Relaxed point defects in HfSi5N8 (Pnma)

Each is one defect in a periodic cell, named by the atoms that it adds and removes. Nearby atoms may have rearranged, and its site needn't be the most stable one. Unless it was free, the lattice is the bulk crystal's, which may come from another functional.

N in place of one Si atom (Hf16N129Si79, charge +1), loosely relaxed in r2SCAN:
224
Lattice="7.7429 -5.9311 0 7.7429 5.9311 0 0 0 27.0735" pbc="T T T"
Si 9.865 3.732 0.641
Si 9.855 -2.183 0.682
Si 2.122 0.774 0.652
Si 9.87 0.774 0.657
N 5.791 -3.685 1.111
N 2.938 -0.719 1.143
N 5.812 -0.72 1.143
N 13.53 -0.719 1.097
N 5.785 2.247 1.067
N 10.672 -3.673 1.158
N 10.682 -0.705 1.158
N 10.685 2.254 1.152
N 8.251 -5.143 1.319
N 8.262 0.793 1.347
N 8.248 3.748 1.285
N 8.25 -2.147 1.416
Si 7.408 5.225 1.74
Si 7.405 -3.664 1.766
Si 7.419 -0.64 1.827
Si 7.394 2.271 1.75
Si 4.374 -0.734 2.112
Si 12.13 -0.718 2.12
Si 12.125 2.24 2.125
Si 4.399 2.252 2.099
N 4.348 0.754 3.031
N 4.353 -2.21 3.083
N 12.086 -2.204 3.067
N 12.098 0.76 3.082
N 7.151 2.319 3.417
N 7.261 -3.676 3.493
N 7.27 5.224 3.466
N 7.278 -0.638 3.638
Si 7.326 -5.179 4.417
Si 7.316 3.708 4.375
Si 7.335 -2.244 4.486
N 7.302 0.476 4.62
Si 4.434 0.72 4.714
Si 4.356 -2.239 4.799
Si 12.134 -2.22 4.777
Si 12.099 0.743 4.8
N 8.419 0.636 5.339
N 8.685 -5.194 5.437
N 3.767 -0.719 5.448
N 11.426 -0.748 5.437
N 6.12 0.655 5.352
N 3.818 2.181 5.443
N 11.395 2.215 5.444
N 8.675 3.68 5.407
N 8.698 -2.255 5.469
N 5.953 -2.248 5.511
N 13.699 0.747 5.49
N 5.977 3.733 5.489
Hf 9.662 -3.752 6.423
Hf 1.862 -0.759 6.404
Hf 9.5 2.199 6.413
Hf 9.597 -0.787 6.462
Hf 5.741 -3.735 7.137
Hf 5.714 -0.78 7.144
Hf 13.488 -0.75 7.118
Hf 5.733 2.236 7.084
N 9.865 -2.233 8.04
N 2.117 0.716 8.044
N 9.821 0.717 8.028
N 9.85 3.655 8.013
N 7.603 -3.726 8.103
N 4.82 -2.239 8.121
N 7.591 -0.766 8.095
N 4.817 0.743 8.059
N 12.541 0.722 8.097
N 7.593 2.205 8.077
N 4.833 3.681 8.101
N 7.607 5.174 8.09
Si 8.263 -5.208 8.748
Si 8.256 -2.246 8.749
Si 8.25 3.687 8.739
Si 8.23 0.722 8.752
Si 3.457 -2.248 9.126
Si 11.229 -2.239 9.132
Si 3.482 0.726 9.116
Si 11.194 0.726 9.118
N 3.402 -0.758 10.052
N 11.141 -0.754 10.06
N 3.416 2.206 10.058
N 11.125 2.204 10.06
N 8.243 -5.204 10.464
N 8.247 -2.236 10.464
N 8.231 0.729 10.464
N 8.243 3.692 10.455
Si 8.268 -3.721 11.419
Si 8.266 -0.754 11.422
Si 8.265 2.213 11.42
Si 8.267 5.177 11.417
Si 3.547 -0.756 11.786
Si 11.288 -0.753 11.792
Si 3.549 2.211 11.791
Si 11.285 2.21 11.791
N 4.39 -2.239 12.217
N 12.133 -2.235 12.22
N 4.391 0.727 12.218
N 12.132 0.73 12.22
N 6.819 -3.717 12.384
N 9.672 -3.718 12.438
N 1.928 -0.756 12.436
N 6.818 -0.753 12.385
N 9.67 -0.75 12.439
N 6.818 2.215 12.384
N 9.667 2.212 12.44
N 6.819 5.179 12.382
Si 6.003 -2.235 12.888
Si 6.004 0.731 12.889
Si 13.748 0.731 12.887
Si 6.004 3.697 12.889
Si 9.484 -3.714 14.171
Si 1.741 -0.749 14.17
Si 9.483 -0.748 14.172
Si 9.483 2.216 14.173
N 8.665 -5.198 14.65
N 5.815 -2.231 14.609
N 5.815 0.735 14.609
N 13.559 0.735 14.608
N 5.815 3.702 14.61
N 8.665 -2.232 14.652
N 8.665 0.734 14.653
N 8.665 3.7 14.652
N 3.361 -0.747 14.811
N 11.104 -0.747 14.811
N 3.361 2.218 14.811
N 11.103 2.218 14.811
Si 4.195 -2.23 15.276
Si 11.938 -2.23 15.276
Si 4.195 0.736 15.276
Si 11.939 0.736 15.275
Si 7.222 -5.196 15.639
Si 7.222 -2.231 15.639
Si 7.221 0.735 15.64
Si 7.222 3.701 15.64
N 7.255 -3.713 16.579
N 7.254 -0.748 16.579
N 7.254 2.219 16.579
N 7.256 5.184 16.579
N 4.32 -2.228 16.993
N 12.064 -2.229 16.994
N 4.32 0.738 16.994
N 12.063 0.738 16.993
Si 4.279 -0.745 17.948
Si 12.022 -0.745 17.948
Si 4.28 2.221 17.95
Si 12.02 2.22 17.948
Si 7.26 -3.712 18.309
Si 7.26 -0.746 18.309
Si 7.26 2.22 18.31
Si 7.26 5.185 18.31
N 7.929 -5.194 18.94
N 7.928 -2.229 18.94
N 7.928 0.737 18.94
N 7.929 3.703 18.94
N 5.66 -3.711 18.992
N 2.957 -0.741 19.004
N 5.661 -0.745 18.992
N 10.701 -0.743 19.004
N 13.404 -0.744 18.992
N 2.958 2.224 19.006
N 5.661 2.221 18.995
N 10.699 2.222 19.004
Hf 9.762 -2.223 19.98
Hf 2.02 0.74 19.98
Hf 9.763 0.737 19.979
Hf 9.764 3.708 19.979
Hf 5.889 -2.226 20.636
Hf 5.888 0.736 20.638
Hf 13.63 0.741 20.637
Hf 5.887 3.71 20.639
N 6.826 -3.708 21.612
N 9.53 -3.705 21.624
N 1.788 -0.739 21.623
N 6.825 -0.744 21.614
N 9.529 -0.742 21.623
N 6.826 2.224 21.609
N 9.531 2.225 21.622
N 6.827 5.191 21.61
N 4.053 -2.221 21.676
N 11.797 -2.221 21.685
N 4.055 0.747 21.68
N 11.797 0.743 21.681
Si 3.387 -0.737 22.308
Si 11.125 -0.738 22.313
Si 3.384 2.228 22.314
Si 11.13 2.227 22.309
Si 8.147 -3.704 22.668
Si 8.148 -0.739 22.667
Si 8.148 2.227 22.665
Si 8.148 5.194 22.666
N 8.186 -5.185 23.622
N 8.189 -2.221 23.625
N 8.191 0.744 23.62
N 8.189 3.711 23.617
N 3.384 -0.734 24.037
N 11.103 -0.732 24.044
N 3.369 2.232 24.046
N 11.129 2.235 24.039
Si 3.352 -2.213 24.979
Si 11.07 -2.214 24.989
Si 3.345 0.746 24.981
Si 11.083 0.754 24.981
Si 8.06 -5.18 25.34
Si 8.054 -2.212 25.342
Si 8.059 0.752 25.336
Si 8.062 3.717 25.334
N 7.225 -3.695 25.812
N 7.226 -0.729 25.809
N 7.224 2.234 25.787
N 7.223 5.199 25.799
N 4.789 -2.208 25.983
N 9.663 -2.207 26.029
N 12.526 -2.209 25.951
N 4.788 0.745 25.969
N 1.936 0.753 26.005
N 9.675 0.762 26.011
N 12.528 0.755 25.964
N 9.682 3.72 25.996
Si 13.345 -0.73 26.439
Si 5.603 2.239 26.422
Si 5.604 -3.696 26.452
Si 5.618 -0.728 26.468

N in place of one Si atom (Hf16N129Si79, charge -1), loosely relaxed in r2SCAN:
224
Lattice="7.7429 -5.9311 0 7.7429 5.9311 0 0 0 27.0735" pbc="T T T"
Si 9.875 3.749 0.629
Si 9.861 -2.182 0.691
Si 2.137 0.785 0.655
Si 9.851 0.787 0.674
N 5.783 2.243 1.014
N 5.803 -3.681 1.104
N 10.695 -3.668 1.139
N 2.963 -0.709 1.116
N 5.827 -0.718 1.139
N 10.686 -0.692 1.13
N 13.537 -0.716 1.091
N 10.696 2.266 1.124
N 8.261 3.785 1.224
N 8.258 -5.129 1.291
N 8.256 -2.145 1.403
N 8.256 0.814 1.366
Si 7.419 -3.66 1.784
Si 7.374 2.331 1.765
Si 7.421 5.236 1.758
Si 7.427 -0.633 1.888
Si 4.387 -0.727 2.115
Si 12.126 -0.711 2.116
Si 12.129 2.246 2.121
Si 4.443 2.259 2.105
N 12.044 -2.187 3.046
N 4.355 0.754 3.021
N 4.354 -2.21 3.069
N 12.093 0.767 3.064
N 6.994 2.514 3.33
N 7.268 -3.696 3.498
N 7.293 5.29 3.467
N 7.285 -0.743 3.667
Si 7.284 3.751 4.349
Si 7.338 -5.168 4.447
Si 7.321 -2.285 4.499
N 7.283 0.37 4.596
Si 4.463 0.712 4.715
Si 4.336 -2.249 4.799
Si 12.122 -2.209 4.761
Si 12.084 0.748 4.795
N 8.427 0.691 5.329
N 3.736 -0.729 5.407
N 11.399 -0.741 5.406
N 6.095 0.617 5.385
N 3.815 2.182 5.411
N 11.363 2.21 5.418
N 8.622 3.745 5.418
N 8.675 -5.176 5.491
N 5.93 -2.28 5.514
N 8.678 -2.291 5.493
N 13.683 0.757 5.489
N 5.949 3.787 5.479
Hf 9.403 2.132 6.321
Hf 9.696 -3.745 6.435
Hf 1.873 -0.785 6.403
Hf 9.563 -0.777 6.413
Hf 5.756 2.197 6.99
Hf 5.721 -3.744 7.148
Hf 5.728 -0.78 7.114
Hf 13.48 -0.765 7.117
N 4.808 0.742 8.045
N 9.819 0.719 8.044
N 9.823 3.674 8.028
N 4.794 -2.242 8.11
N 9.846 -2.238 8.071
N 7.572 -0.77 8.126
N 2.099 0.725 8.073
N 12.533 0.71 8.109
N 7.575 2.202 8.085
N 4.819 3.651 8.068
N 7.57 5.176 8.138
N 7.566 -3.724 8.152
Si 8.248 -5.206 8.749
Si 8.232 0.721 8.737
Si 8.24 3.686 8.729
Si 8.248 -2.247 8.754
Si 3.436 -2.252 9.1
Si 11.234 -2.247 9.107
Si 3.486 0.723 9.1
Si 11.182 0.722 9.105
N 3.408 -0.761 10.058
N 11.155 -0.764 10.065
N 3.433 2.202 10.065
N 11.124 2.203 10.067
N 8.244 -5.205 10.483
N 8.243 -2.238 10.485
N 8.23 0.728 10.472
N 8.238 3.687 10.467
Si 8.273 -3.723 11.418
Si 8.271 -0.754 11.416
Si 8.27 2.21 11.412
Si 8.271 5.172 11.41
Si 3.55 -0.759 11.772
Si 11.294 -0.757 11.777
Si 3.555 2.208 11.778
Si 11.289 2.208 11.777
N 4.389 -2.241 12.235
N 12.133 -2.239 12.242
N 4.39 0.723 12.238
N 12.132 0.728 12.236
N 6.827 -3.72 12.403
N 9.68 -3.72 12.447
N 1.933 -0.761 12.444
N 6.826 -0.754 12.403
N 9.677 -0.749 12.447
N 6.825 2.211 12.401
N 9.672 2.21 12.448
N 6.826 5.176 12.399
Si 6.006 -2.237 12.886
Si 6.006 0.728 12.887
Si 13.75 0.728 12.885
Si 6.008 3.694 12.887
Si 9.491 -3.717 14.168
Si 1.747 -0.752 14.165
Si 9.49 -0.75 14.168
Si 9.488 2.215 14.168
N 5.821 -2.232 14.616
N 5.821 0.734 14.617
N 13.564 0.733 14.615
N 5.822 3.699 14.617
N 8.674 -5.2 14.663
N 8.675 -2.234 14.664
N 8.674 0.732 14.666
N 8.674 3.698 14.665
N 3.362 -0.749 14.827
N 11.105 -0.749 14.827
N 3.363 2.217 14.828
N 11.105 2.217 14.826
Si 4.201 -2.232 15.274
Si 11.945 -2.231 15.274
Si 4.201 0.734 15.274
Si 11.945 0.734 15.273
Si 7.228 -5.198 15.639
Si 7.228 -2.232 15.639
Si 7.227 0.733 15.64
Si 7.228 3.699 15.641
N 7.26 -3.715 16.584
N 7.26 -0.749 16.586
N 7.259 2.217 16.586
N 7.261 5.182 16.586
N 4.332 -2.229 16.996
N 12.076 -2.229 16.997
N 4.333 0.737 16.997
N 12.076 0.737 16.996
Si 4.286 -0.746 17.946
Si 12.029 -0.746 17.946
Si 4.287 2.22 17.948
Si 12.028 2.219 17.947
Si 7.263 -3.713 18.312
Si 7.264 -0.747 18.312
Si 7.263 2.219 18.313
Si 7.264 5.184 18.313
N 7.932 -5.195 18.944
N 7.931 -2.23 18.945
N 7.932 0.736 18.945
N 7.932 3.701 18.945
N 5.664 -3.712 18.996
N 2.959 -0.741 18.996
N 5.665 -0.746 18.996
N 10.703 -0.743 18.996
N 13.408 -0.746 18.996
N 2.96 2.224 18.998
N 5.665 2.22 19
N 10.701 2.222 18.996
Hf 9.769 -2.222 19.979
Hf 2.027 0.74 19.978
Hf 9.771 0.737 19.98
Hf 9.772 3.708 19.98
Hf 5.895 -2.225 20.64
Hf 5.894 0.736 20.642
Hf 13.635 0.74 20.641
Hf 5.891 3.711 20.645
N 6.829 -3.708 21.614
N 9.53 -3.703 21.612
N 1.789 -0.737 21.61
N 6.829 -0.744 21.616
N 9.53 -0.742 21.612
N 6.83 2.224 21.61
N 9.534 2.225 21.613
N 6.831 5.191 21.612
N 4.05 -2.221 21.658
N 11.795 -2.219 21.672
N 4.051 0.749 21.662
N 11.795 0.743 21.665
Si 3.388 -0.737 22.302
Si 11.125 -0.736 22.313
Si 3.384 2.23 22.312
Si 11.132 2.227 22.307
Si 8.154 -3.702 22.673
Si 8.155 -0.738 22.673
Si 8.155 2.229 22.67
Si 8.156 5.195 22.671
N 8.2 -5.183 23.615
N 8.2 -2.219 23.62
N 8.203 0.744 23.612
N 8.203 3.714 23.607
N 3.39 -0.734 24.018
N 11.1 -0.726 24.034
N 3.37 2.235 24.032
N 11.141 2.235 24.027
Si 3.369 -2.211 24.974
Si 11.073 -2.21 24.989
Si 3.351 0.744 24.976
Si 11.087 0.757 24.99
Si 8.068 -5.179 25.346
Si 8.062 -2.209 25.349
Si 8.066 0.755 25.34
Si 8.073 3.721 25.338
N 7.227 -3.694 25.789
N 7.23 -0.726 25.791
N 7.225 2.238 25.752
N 7.223 5.203 25.77
N 12.539 -2.204 25.915
N 4.804 0.74 25.929
N 12.54 0.757 25.949
N 4.806 -2.204 25.964
N 9.67 -2.206 26.021
N 1.945 0.756 25.992
N 9.677 0.771 26.007
N 9.699 3.725 25.972
Si 13.354 -0.731 26.444
Si 5.605 2.237 26.401
Si 5.614 -3.693 26.458
Si 5.63 -0.723 26.481

Hf in place of one N atom (Hf17N127Si80, charge +1), loosely relaxed in r2SCAN:
224
Lattice="7.7429 -5.9311 0 7.7429 5.9311 0 0 0 27.0735" pbc="T T T"
Si 9.847 -2.187 0.634
Si 2.114 0.785 0.629
Si 9.85 0.763 0.638
Si 9.844 3.713 0.643
N 5.765 -3.7 1.046
N 10.661 -3.668 1.143
N 5.773 -0.715 1.081
N 10.667 -0.717 1.148
N 13.519 -0.72 1.106
N 5.764 2.22 1.133
N 10.665 2.241 1.144
N 2.879 -0.716 1.228
N 8.231 -2.183 1.288
N 8.234 0.777 1.294
N 8.231 3.731 1.304
N 8.274 -5.146 1.38
Si 7.362 -3.645 1.72
Si 7.398 -0.698 1.732
Si 7.389 5.215 1.725
Si 7.396 2.247 1.768
Si 4.403 -0.728 2.115
Si 12.106 -0.72 2.129
Si 12.127 2.227 2.098
Si 4.345 2.26 2.14
N 4.334 -2.217 3.042
N 12.115 -2.195 3.091
N 4.181 0.751 3.102
N 12.111 0.759 3.069
N 7.072 -3.592 3.403
N 7.219 -0.675 3.442
N 7.302 2.267 3.496
N 7.408 5.256 3.476
Hf 1.877 -0.246 3.976
Si 7.395 -4.993 4.432
Si 7.302 -2.159 4.364
Si 7.297 0.768 4.429
Si 7.436 3.746 4.442
Si 4.413 -2.268 4.766
Si 12.21 -2.155 4.823
Si 12.158 0.767 4.799
Si 4.256 0.837 4.873
N 8.679 -2.269 5.322
N 3.681 -0.798 5.282
N 8.936 3.9 5.283
N 11.523 -0.698 5.45
N 11.464 2.22 5.443
N 5.978 -2.184 5.478
N 8.636 0.717 5.464
N 5.91 0.754 5.465
N 13.775 0.797 5.487
N 6.09 3.77 5.495
N 3.826 2.378 5.564
Hf 9.541 -3.923 6.145
Hf 9.638 -0.846 6.405
Hf 9.557 2.204 6.401
Hf 2.187 -0.805 6.745
Hf 5.714 -3.683 7.128
Hf 5.822 -0.718 7.101
Hf 13.546 -0.709 7.14
Hf 5.68 2.249 7.114
N 9.889 -2.288 7.99
N 4.745 -2.157 8.029
N 9.887 0.728 8.017
N 7.589 -3.735 8.065
N 12.61 -2.175 8.133
N 7.643 -0.777 8.09
N 4.782 0.717 8.057
N 2.118 0.764 8.102
N 12.59 0.761 8.119
N 7.597 2.196 8.054
N 7.647 5.162 8.11
N 9.834 3.604 8.172
Si 8.255 -5.196 8.749
Si 8.309 -2.276 8.712
Si 8.288 0.723 8.724
Si 8.22 3.662 8.783
Si 11.222 -2.231 9.106
Si 11.23 0.727 9.127
Si 3.499 -2.247 9.183
Si 3.495 0.755 9.163
N 11.141 -0.753 10.063
N 3.437 -0.744 10.091
N 3.447 2.232 10.081
N 11.204 2.201 10.092
N 8.256 -2.25 10.442
N 8.247 0.732 10.449
N 8.232 -5.203 10.471
N 8.208 3.686 10.494
Si 8.267 -3.719 11.418
Si 8.27 -0.761 11.398
Si 8.261 2.202 11.43
Si 8.256 5.179 11.429
Si 11.29 -0.754 11.792
Si 3.548 -0.749 11.819
Si 3.555 2.221 11.808
Si 11.298 2.206 11.818
N 12.133 -2.229 12.244
N 12.132 0.722 12.249
N 4.386 -2.235 12.253
N 4.388 0.734 12.251
N 6.821 -3.716 12.395
N 9.671 -3.718 12.442
N 1.922 -0.754 12.447
N 6.824 -0.754 12.381
N 9.666 -0.756 12.435
N 6.819 2.207 12.404
N 9.67 2.207 12.446
N 6.819 5.181 12.408
Si 6.009 -2.233 12.895
Si 6.008 0.726 12.898
Si 13.748 0.732 12.901
Si 6.005 3.696 12.9
Si 9.483 -3.716 14.171
Si 1.738 -0.751 14.177
Si 9.482 -0.751 14.166
Si 9.482 2.214 14.175
N 5.819 -2.229 14.619
N 5.818 0.728 14.621
N 13.559 0.738 14.623
N 5.815 3.698 14.623
N 8.666 -5.198 14.662
N 8.666 -2.233 14.658
N 8.666 0.731 14.659
N 8.665 3.697 14.663
N 3.358 -0.749 14.819
N 11.098 -0.748 14.818
N 3.358 2.217 14.819
N 11.101 2.217 14.819
Si 4.196 -2.231 15.272
Si 11.934 -2.23 15.274
Si 4.194 0.734 15.273
Si 11.935 0.734 15.274
Si 7.223 -5.196 15.645
Si 7.225 -2.231 15.643
Si 7.225 0.732 15.644
Si 7.222 3.699 15.645
N 7.254 -3.713 16.588
N 7.256 -0.75 16.588
N 7.253 2.216 16.588
N 7.252 5.183 16.588
N 4.316 -2.229 16.994
N 12.057 -2.229 16.996
N 4.316 0.737 16.995
N 12.057 0.737 16.996
Si 4.269 -0.746 17.941
Si 12.01 -0.746 17.943
Si 4.267 2.22 17.943
Si 12.012 2.22 17.943
Si 7.244 -3.711 18.312
Si 7.245 -0.747 18.312
Si 7.244 2.219 18.312
Si 7.244 5.185 18.312
N 7.904 -5.195 18.954
N 5.645 -3.711 18.999
N 7.905 -2.229 18.956
N 2.945 -0.743 18.997
N 5.645 -0.745 18.997
N 10.686 -0.742 18.999
N 13.387 -0.745 18.997
N 7.904 0.737 18.955
N 2.943 2.222 18.998
N 5.644 2.22 18.997
N 10.687 2.223 19
N 7.904 3.702 18.953
Hf 9.748 -2.224 19.968
Hf 2.004 0.738 19.966
Hf 9.746 0.739 19.967
Hf 9.746 3.707 19.966
Hf 5.876 -2.223 20.635
Hf 5.877 0.739 20.634
Hf 13.618 0.737 20.634
Hf 5.876 3.705 20.634
N 6.809 -3.709 21.612
N 9.515 -3.708 21.613
N 1.771 -0.743 21.614
N 6.809 -0.743 21.615
N 9.514 -0.74 21.614
N 6.809 2.223 21.615
N 9.512 2.226 21.614
N 6.808 5.187 21.616
N 4.037 -2.222 21.667
N 11.779 -2.223 21.664
N 4.037 0.743 21.666
N 11.779 0.744 21.667
Si 3.369 -0.739 22.292
Si 11.113 -0.74 22.293
Si 3.37 2.226 22.293
Si 11.111 2.227 22.293
Si 8.135 -3.705 22.655
Si 8.135 -0.738 22.659
Si 8.134 2.226 22.66
Si 8.135 5.188 22.658
N 8.18 -5.19 23.613
N 8.179 -2.223 23.612
N 8.177 0.746 23.617
N 8.176 3.709 23.623
N 3.358 -0.732 24.025
N 11.108 -0.74 24.025
N 3.367 2.231 24.027
N 11.1 2.23 24.026
Si 3.323 -2.216 24.957
Si 11.078 -2.219 24.965
Si 3.332 0.75 24.959
Si 11.067 0.744 24.958
Si 8.043 -5.184 25.321
Si 8.049 -2.217 25.324
Si 8.043 0.751 25.331
Si 8.041 3.713 25.337
N 7.215 -3.703 25.788
N 7.208 -0.735 25.787
N 7.202 2.232 25.807
N 7.214 5.201 25.814
N 4.767 -2.212 25.942
N 12.513 0.743 25.938
N 9.667 -2.212 25.99
N 12.514 -2.218 25.971
N 1.922 0.75 25.996
N 4.762 0.75 25.967
N 9.664 0.752 25.992
N 9.667 3.727 26.001
Si 5.584 -3.702 26.402
Si 5.591 -0.733 26.418
Si 13.328 -0.732 26.44
Si 5.586 2.229 26.462

Hf in place of one N atom (Hf17N127Si80, charge +3, atomic moments summing to 1.4 μB), loosely relaxed in r2SCAN:
224
Lattice="7.7429 -5.9311 0 7.7429 5.9311 0 0 0 27.0735" pbc="T T T"
Si 9.885 -2.226 0.621
Si 9.887 0.725 0.617
Si 2.157 0.763 0.609
Si 9.908 3.666 0.593
N 5.826 -3.713 1.124
N 5.845 -0.748 1.076
N 10.688 -0.748 1.143
N 13.504 -0.746 1.074
N 2.961 2.225 1.137
N 5.812 2.229 1.087
N 10.709 2.207 1.132
N 8.289 -2.24 1.329
N 2.91 -0.756 1.267
N 8.288 0.734 1.324
N 8.326 -5.222 1.403
N 8.347 3.722 1.444
Si 7.461 -0.756 1.75
Si 7.416 2.185 1.749
Si 7.35 5.195 1.654
Si 7.442 -3.703 1.792
Si 4.493 -0.737 2.086
Si 12.11 -0.742 2.118
Si 4.403 2.241 2.101
Si 12.142 2.197 2.106
N 4.26 -2.212 3.064
N 12.125 -2.22 3.07
N 4.304 0.729 3.05
N 12.118 0.735 3.073
N 7.348 5.173 3.428
N 7.316 -3.716 3.517
Hf 1.876 -0.947 3.474
N 7.258 -0.76 3.472
N 7.181 2.167 3.458
Si 7.325 -2.221 4.442
Si 7.28 0.707 4.433
Si 7.26 3.636 4.372
Si 7.478 -5.18 4.517
Si 4.359 -2.239 4.808
Si 12.104 -2.217 4.796
Si 12.155 0.737 4.795
Si 4.322 0.755 4.791
N 8.835 3.772 5.065
N 3.451 -0.743 5.188
N 3.677 2.238 5.412
N 11.456 2.208 5.44
N 8.636 -2.257 5.5
N 5.924 -2.169 5.481
N 11.475 -0.732 5.451
N 5.893 0.69 5.485
N 13.771 0.742 5.487
N 8.615 0.791 5.475
N 5.984 3.693 5.486
Hf 9.572 -0.716 6.431
Hf 9.59 2.293 6.424
Hf 9.627 -3.685 6.519
Hf 1.7 -0.626 6.52
Hf 5.73 -3.689 7.137
Hf 13.434 -0.729 7.14
Hf 5.714 2.226 7.144
Hf 5.806 -0.734 7.191
N 9.87 0.788 8.021
N 9.844 3.768 8.03
N 7.604 5.222 8.044
N 7.593 -3.678 8.104
N 4.795 -2.198 8.082
N 9.863 -2.218 8.056
N 12.547 -2.228 8.11
N 7.64 -0.713 8.124
N 4.779 0.731 8.087
N 2.078 0.774 8.119
N 12.561 0.763 8.114
N 7.613 2.263 8.06
Si 8.218 -5.152 8.802
Si 8.264 -2.207 8.786
Si 8.281 0.786 8.763
Si 8.245 3.738 8.765
Si 3.465 -2.192 9.147
Si 11.216 -2.209 9.173
Si 3.465 0.757 9.179
Si 11.209 0.77 9.15
N 3.405 -0.725 10.087
N 11.137 -0.716 10.073
N 3.413 2.242 10.091
N 11.134 2.254 10.067
N 8.202 -5.173 10.494
N 8.238 -2.207 10.484
N 8.241 0.774 10.465
N 8.221 3.736 10.465
Si 8.256 -0.715 11.439
Si 8.253 2.25 11.439
Si 8.25 -3.686 11.456
Si 8.247 5.208 11.453
Si 3.536 -0.725 11.828
Si 11.279 -0.719 11.818
Si 3.537 2.243 11.832
Si 11.278 2.248 11.813
N 4.381 -2.206 12.236
N 12.121 -2.201 12.236
N 4.379 0.759 12.24
N 12.123 0.765 12.224
N 6.802 -3.685 12.401
N 6.806 -0.719 12.387
N 9.658 -0.72 12.448
N 6.804 2.246 12.389
N 9.656 2.247 12.445
N 6.8 5.207 12.4
N 9.657 -3.694 12.456
N 1.912 -0.727 12.452
Si 5.994 -2.202 12.906
Si 5.995 0.761 12.904
Si 13.733 0.762 12.905
Si 5.991 3.726 12.908
Si 9.471 -3.696 14.193
Si 1.728 -0.73 14.191
Si 9.472 -0.729 14.186
Si 9.472 2.237 14.184
N 5.805 -2.206 14.62
N 5.807 0.755 14.619
N 13.544 0.755 14.62
N 5.804 3.718 14.622
N 8.652 -5.179 14.663
N 8.654 -2.212 14.66
N 8.654 0.754 14.657
N 8.653 3.718 14.66
N 3.351 -0.732 14.814
N 11.094 -0.732 14.814
N 3.352 2.233 14.816
N 11.093 2.234 14.814
Si 4.184 -2.215 15.28
Si 11.926 -2.214 15.282
Si 4.186 0.751 15.28
Si 11.924 0.751 15.282
Si 7.208 -5.18 15.647
Si 7.211 -2.213 15.647
Si 7.213 0.752 15.647
Si 7.211 3.716 15.648
N 7.242 -3.696 16.584
N 7.246 -0.731 16.585
N 7.245 2.233 16.585
N 7.241 5.199 16.584
N 4.308 -2.219 16.997
N 12.05 -2.219 16.998
N 4.309 0.747 16.997
N 12.05 0.747 16.998
Si 4.266 -0.737 17.945
Si 12.007 -0.737 17.946
Si 4.265 2.229 17.946
Si 12.008 2.229 17.946
Si 7.242 -3.701 18.308
Si 7.243 -0.735 18.309
Si 7.242 2.23 18.309
Si 7.241 5.195 18.308
N 7.902 -5.184 18.949
N 7.903 3.713 18.95
N 5.644 -3.703 18.998
N 7.903 -2.219 18.951
N 2.94 -0.74 19
N 5.644 -0.737 18.997
N 10.682 -0.74 19.001
N 13.386 -0.738 18.997
N 7.903 0.747 18.951
N 2.94 2.225 19
N 5.644 2.228 18.997
N 10.683 2.226 19
Hf 9.744 -2.223 19.964
Hf 2.001 0.742 19.961
Hf 9.744 0.743 19.964
Hf 9.744 3.709 19.962
Hf 5.892 -2.221 20.626
Hf 5.891 0.743 20.625
Hf 13.631 0.742 20.625
Hf 5.887 3.709 20.625
N 6.819 -3.706 21.615
N 9.527 -3.712 21.621
N 1.787 -0.742 21.622
N 6.82 -0.739 21.616
N 9.528 -0.743 21.621
N 6.819 2.228 21.614
N 9.528 2.226 21.621
N 6.82 5.191 21.614
N 4.055 -2.226 21.665
N 11.795 -2.227 21.668
N 4.055 0.739 21.667
N 11.795 0.74 21.666
Si 3.39 -0.744 22.277
Si 11.13 -0.743 22.281
Si 3.386 2.22 22.278
Si 11.131 2.224 22.278
Si 8.144 -3.709 22.649
Si 8.146 -0.743 22.65
Si 8.145 2.223 22.647
Si 8.145 5.189 22.646
N 8.185 -5.195 23.622
N 8.191 -2.229 23.617
N 8.189 0.743 23.615
N 8.184 3.709 23.618
N 3.402 -0.746 24.025
N 11.139 -0.743 24.024
N 3.391 2.217 24.023
N 11.141 2.224 24.023
Si 3.375 -2.228 24.94
Si 11.099 -2.229 24.941
Si 3.369 0.737 24.941
Si 11.106 0.741 24.944
Si 8.075 -5.194 25.319
Si 8.083 -2.23 25.317
Si 8.084 0.74 25.315
Si 8.073 3.704 25.313
N 7.26 -3.715 25.831
N 7.259 -0.745 25.802
N 7.262 2.225 25.831
N 12.546 -2.233 25.942
N 7.262 5.184 25.86
N 4.798 -2.228 25.982
N 9.699 -2.231 25.99
N 1.961 0.722 25.996
N 4.798 0.733 25.97
N 9.701 0.742 25.988
N 12.547 0.746 25.956
N 9.701 3.715 25.987
Si 5.634 -3.711 26.442
Si 5.642 -0.746 26.402
Si 13.344 -0.746 26.399
Si 5.625 2.222 26.418
